Relaxed surfaces of Ca3Bi2O (Cmcm)

Miller indices refer to the conventional cell with roughly a = 3.8 Å, b = 24.6 Å, c = 7.1 Å. A slab's termination, or an adsorbate's site, needn't be the most stable one. Unless it was free, the lattice is the bulk crystal's, which may come from another functional.

A (021) slab (8 Bi, 12 Ca and 4 O atoms), relaxed in r2SCAN+rVV10:
24
Lattice="3.6942 0 0 -1.8471 14.0529 0 0 0 25.8001" pbc="T T F"
Bi 1.847 2.383 7.538
Ca 0 5.033 8.025
Bi 1.847 7.884 8.271
Ca 0 10.504 8.92
Ca 1.847 14.038 8.993
O 0 12.671 9.351
O 0 4.799 10.176
Ca 1.847 3.628 10.778
Ca 0 6.793 10.994
Bi 1.847 9.709 11.521
Ca 0 12.547 11.614
Bi 0 1.155 12.178
Bi 1.847 5.875 13.622
Ca 0 8.536 14.186
Bi 1.847 11.374 14.279
Ca 1.847 0.237 14.806
Ca 0 3.402 15.022
O 1.847 2.231 15.624
O 0 8.412 16.449
Ca 1.847 7.045 16.808
Ca 0 10.579 16.88
Bi 1.847 13.199 17.529
Ca 1.847 1.997 17.775
Bi 0 4.647 18.262

A (110) slab (12 Bi, 18 Ca and 6 O atoms), relaxed in r2SCAN+rVV10:
36
Lattice="7.0247 0 0 0 12.3106 0 0 0 25.9658" pbc="T T F"
Bi 1.756 0.439 7.857
Bi 5.268 4.916 8.432
Ca 1.756 5.539 8.551
O 5.268 9.192 8.911
Ca 3.536 10.313 8.912
Ca 7.001 10.313 8.912
Ca 0.048 2.561 9.55
Ca 3.464 2.561 9.55
O 1.756 3.9 9.912
Ca 5.268 7.557 10.336
Bi 1.756 8.039 10.459
Bi 1.756 0.055 10.996
Bi 5.268 0.02 11.118
Bi 5.268 4.453 11.614
Ca 1.756 4.901 11.961
O 5.268 8.466 12.46
Ca 3.533 9.732 12.649
Ca 7.004 9.732 12.649
Ca 0.021 2.024 13.317
Ca 3.491 2.024 13.317
O 1.756 3.29 13.506
Ca 5.268 6.855 14.005
Bi 1.756 7.304 14.352
Bi 1.756 11.736 14.848
Bi 5.268 11.701 14.97
Bi 5.268 3.717 15.507
Ca 1.756 4.199 15.63
O 5.268 7.856 16.054
Ca 3.561 9.195 16.416
Ca 6.976 9.195 16.416
Ca 0.024 1.444 17.054
Ca 3.489 1.444 17.054
O 1.756 2.564 17.054
Ca 5.268 6.218 17.415
Bi 1.756 6.841 17.534
Bi 5.268 11.317 18.109
